Relaxed structures: Ta3GaC2

In Ta3GaC2, every Ta atom was replaced by Mo or W. Each began in the structure of Ta3GaC2, and the atoms and the lattice relaxed within its symmetry.

W3GaC2 (P63/mmc), held on the lattice of Ta3GaC2, relaxed in r2SCAN (VASP):
{"group": "P6_3/mmc", "cell": {"a": 3.097, "c": 19.0}, "sites": [["C", "4f", "1/3", "2/3", 0.5694], ["Ga", "2b", 0, 0, 0.25], ["W", "2a", 0, 0, 0], ["W", "4f", "1/3", "2/3", 0.13]]}

W3GaC2 (P63/mmc), held on the lattice of Ta3GaC2, relaxed in PBEsol (VASP):
{"group": "P6_3/mmc", "cell": {"a": 3.081, "c": 18.92}, "sites": [["C", "4f", "1/3", "2/3", 0.5692], ["Ga", "2b", 0, 0, 0.25], ["W", "2a", 0, 0, 0], ["W", "4f", "1/3", "2/3", 0.1299]]}
